Relaxed crystal structures

AgF2 (Cmmm), relaxed in r2SCAN:
{"group": "Cmmm", "cell": {"a": 4.217, "b": 5.335, "c": 4.067}, "sites": [["Ag", "2a", 0, 0, 0], ["F", "2b", 0.5, 0, 0], ["F", "2d", 0, 0, 0.5]]}

KAgF3 (I4/mcm), relaxed in r2SCAN:
{"group": "I4/mcm", "cell": {"a": 6.118, "c": 8.615}, "sites": [["K", "4a", 0, 0, 0.25], ["Ag", "4d", 0, 0.5, 0], ["F", "4b", 0, 0.5, 0.25], ["F", "8h", 0.2441, 0.7441, 0]]}
